Relaxed point defects in MoN2O8 (P21/c)

Each is one defect in a periodic cell, named by the atoms that it adds and removes. Nearby atoms may have rearranged, and its site needn't be the most stable one. Unless it was free, the lattice is the bulk crystal's, which may come from another functional.

Ge in place of one N atom (GeMo8N15O64, charge +3), loosely relaxed in r2SCAN+rVV10:
88
Lattice="8.2932 -5.1554 0.0301 8.2932 5.1554 0.0301 2.8191 0 13.5762" pbc="T T T"
N 5.915 -3.207 0.137
O 6.575 -2.26 0.449
O 11.232 -1.79 0.408
O 11.102 2.379 0.35
N 6.318 1.999 0.512
O 13.973 0.872 0.622
O 7.407 2.539 0.977
O 8.925 0.167 1.084
O 6.105 0.847 1.083
O 8.538 -4.476 1.373
O 3.196 -0.058 2.053
Mo 7.918 0.849 2.223
O 4.591 -1.731 2.45
O 9.319 2.451 2.624
N 4.04 -0.578 2.714
O 11.918 0.156 2.784
Mo 8.138 -4.209 2.962
O 13.209 -1.631 3.012
O 7.16 -0.562 2.976
O 6.627 -3.162 3.196
O 9.385 -2.415 3.196
N 12.721 -0.482 3.396
O 15.865 -0.56 3.611
N 9.799 1.89 3.692
O 6.824 1.987 3.662
O 4.553 -0.07 3.801
O 9.252 0.723 3.886
N 10.113 -2.994 4.082
Mo 5.879 -1.703 4.122
O 9.735 -4.265 4.249
O 10.62 2.391 4.403
O 13.244 -0.13 4.534
O 10.994 -2.497 4.709
Mo 14.485 -1.899 4.703
O 13.15 2.688 5.206
O 7.605 -2.018 5.336
O 6.41 -0.263 5.573
O 5.165 2.464 5.711
O 7.979 2.92 5.815
N 7.441 -0.92 6.029
O 15.149 -0.454 6.223
O 2.984 0.082 6.515
N 7.893 4.008 6.523
O 10.803 0.246 6.568
O 8.121 -0.574 6.939
N 11.643 0.671 7.289
N 3.648 0.568 7.371
O 8.684 4.325 7.372
O 6.029 -2.701 7.612
O 12.747 0.045 7.614
O 4.748 0.055 7.847
O 11.588 1.846 7.887
O 11.675 -3.462 8.027
O 6.228 2.452 8.171
Mo 13.464 1.637 8.792
Mo 5.154 1.678 9.16
O 14.832 0.301 9.273
O 8.618 -2.845 9.401
O 10.034 -1.185 9.562
O 6.546 0.091 9.595
O 8.274 2.92 9.851
O 12.875 3.171 9.864
N 9.65 -2.272 10.007
O 12.6 -2.122 9.974
O 17.653 -0.307 10.149
N 9.252 3.511 10.177
O 12.149 0.574 10.268
Ge 16.149 0.814 10.251
O 14.037 2.521 10.426
O 3.899 0.407 10.575
O 10.336 2.962 10.578
N 6.902 0.577 10.746
O 10.188 -2.823 10.971
O 6.235 1.682 10.993
Mo 11.702 -0.794 11.209
O 7.712 0.09 11.473
Mo 11.703 4.232 11.573
O 15.688 1.07 11.961
O 10.405 -0.259 12.115
O 13.366 -0.449 12.347
O 7.98 -2.872 12.397
O 12.188 2.373 12.55
O 10.546 4.858 12.58
O 12.273 -2.256 12.749
O 5.057 -0.974 12.724
N 13.283 -1.546 13.113
N 13.206 2.903 13.146
O 8.44 2.492 13.251

Ge in place of one N atom (GeMo8N15O64, atomic moments summing to 0.8 μB), loosely relaxed in r2SCAN+rVV10:
88
Lattice="8.2932 -5.1554 0.0301 8.2932 5.1554 0.0301 2.8191 0 13.5762" pbc="T T T"
Ge 10.098 3.986 0.037
O 11.203 -2.052 0.167
N 6.215 -3.616 0.568
N 6.231 1.64 0.687
O 7.317 -3.021 0.897
O 11.307 3.083 0.966
O 7.264 2.288 1.128
O 0.746 -0.176 1.236
O 9.007 0.092 1.303
O 14.413 0.392 1.257
O 6.156 0.468 1.284
Mo 7.877 -4.539 2.342
O 11.636 -0.193 2.417
Mo 7.932 0.701 2.417
O 9.297 -2.873 2.519
O 3.476 -0.118 2.508
O 12.999 -1.893 2.831
O 4.843 -1.839 2.799
O 9.167 2.446 2.783
N 12.47 -0.729 3.087
N 4.304 -0.712 3.151
O 15.546 -0.743 3.22
O 7.329 -0.732 3.253
O 6.826 -3.344 3.54
N 9.809 -3.318 3.618
O 6.668 1.829 3.735
N 9.791 1.931 3.795
O 9.268 -4.461 3.956
O 9.33 0.743 4.059
O 12.978 -0.222 4.167
O 10.655 -2.758 4.253
O 4.784 -0.291 4.271
O 10.663 2.487 4.399
Mo 6.153 -1.976 4.488
Mo 14.262 -1.934 4.574
O 13.349 2.435 5.518
O 13.16 -2.615 5.608
O 7.915 -2.251 5.606
O 7.758 3.09 5.666
O 6.725 -0.501 5.915
O 14.84 -0.31 5.86
N 7.805 -1.127 6.284
N 15.919 -0.9 6.29
O 2.638 0.522 6.467
O 10.965 0.482 6.53
O 8.579 -0.741 7.093
O 16.677 -0.446 7.083
N 3.409 0.946 7.283
N 11.726 0.913 7.349
O 4.488 0.345 7.649
O 12.788 0.306 7.757
O 11.549 -3.074 7.939
O 11.586 2.067 7.947
O 6.138 -2.57 7.994
O 6.08 2.555 7.995
Mo 5.017 1.898 9.13
Mo 13.36 1.933 9.139
O 8.786 2.707 9.166
O 8.735 -2.436 9.326
O 6.419 0.238 9.441
O 14.707 0.208 9.43
O 10.149 4.421 9.494
O 10.109 -0.721 9.627
N 9.618 3.288 9.815
O 12.705 3.309 9.944
N 9.591 -1.876 9.953
O 12.659 -1.837 9.968
O 3.806 0.71 10.208
O 12.115 0.746 10.397
N 6.915 0.747 10.517
N 15.209 0.682 10.518
O 14.674 1.837 10.821
O 6.385 1.909 10.778
O 10.108 2.844 10.926
O 10.128 -2.336 11.03
O 16.047 0.136 11.178
O 7.754 0.219 11.194
Mo 11.494 -0.637 11.259
Mo 11.467 4.537 11.278
O 18.59 0.16 12.219
O 13.328 -0.483 12.341
O 4.827 -0.003 12.293
O 10.487 0.03 12.417
O 12.122 -2.224 12.636
O 11.815 3.028 12.648
N 13.216 -1.628 12.968
O 8.214 -3.203 13.394
O 8.276 2.043 13.458

Ge in place of one N atom (GeMo8N15O64, charge +2, atomic moments summing to 0.8 μB), loosely relaxed in r2SCAN+rVV10:
88
Lattice="8.2932 -5.1554 0.0301 8.2932 5.1554 0.0301 2.8191 0 13.5762" pbc="T T T"
O 10.922 -2.004 0.293
O 11.227 3.042 0.312
N 6.053 1.617 0.543
N 6.312 -3.322 0.597
O 7.109 2.298 0.831
O 7.354 -2.69 1.02
O 8.835 0.088 1.085
O 0.665 0.223 1.226
O 6.015 0.499 1.212
O 14.431 0.725 1.288
O 3.295 -0.024 2.339
Mo 7.853 0.785 2.255
Mo 7.931 -4.302 2.419
O 11.636 0.026 2.441
O 9.176 2.517 2.434
O 9.28 -2.601 2.733
O 4.697 -1.697 2.74
O 12.981 -1.7 2.794
N 4.141 -0.545 3.008
N 12.459 -0.54 3.102
O 7.263 -0.572 3.176
O 15.569 -0.55 3.249
O 6.658 2.003 3.526
N 9.731 2.081 3.519
O 6.667 -3.127 3.647
N 9.797 -3.099 3.807
O 9.237 0.918 3.855
O 9.258 -4.259 4.085
O 4.636 -0.038 4.089
O 10.57 2.665 4.141
O 12.966 -0.09 4.202
Mo 5.978 -1.725 4.441
O 10.647 -2.57 4.465
Mo 14.314 -1.797 4.455
O 7.84 3.155 5.527
O 13.326 -2.51 5.602
O 7.759 -1.864 5.619
O 13.193 2.763 5.56
O 6.534 -0.117 5.809
O 14.927 -0.264 5.907
N 16.001 -0.9 6.247
N 7.598 -0.723 6.23
O 10.843 0.675 6.395
O 2.642 0.774 6.674
O 16.766 -0.536 7.095
O 8.329 -0.298 7.078
N 11.627 1.042 7.203
N 3.492 1.047 7.444
O 12.709 0.411 7.558
O 4.5 0.277 7.774
O 6.087 -2.375 7.91
O 11.524 2.172 7.894
O 6.446 2.224 8.052
O 11.872 -2.976 8.155
Mo 13.317 1.964 8.913
O 8.842 -2.769 8.992
Mo 5.331 1.643 9.126
O 9.955 -0.901 9.449
O 6.494 -0.093 9.429
O 8.807 2.84 9.395
N 9.604 -2.154 9.661
O 10.288 4.462 9.693
O 14.534 0.796 9.801
N 9.719 3.333 10.001
O 13.227 -1.836 10.08
O 12.781 3.148 10.072
O 11.905 0.559 10.218
O 4.074 0.668 10.444
N 7.035 0.335 10.532
O 10.239 -2.606 10.707
Ge 14.35 -0.616 10.782
O 6.616 1.546 10.789
Mo 11.229 -0.75 11.097
O 10.256 2.817 11.061
O 7.776 -0.295 11.217
Mo 11.608 4.471 11.381
O 15.987 -0.936 11.561
O 10.244 -0.024 12.207
O 13.164 -0.435 12.266
O 5.111 -0.525 12.442
O 18.856 0.096 12.43
O 11.952 -2.24 12.599
O 12.158 2.915 12.739
O 15.93 -0.595 12.855
N 12.99 -1.687 13.027
N 13.268 3.487 13.114
O 8.424 -2.946 13.276
O 8.028 1.95 13.333
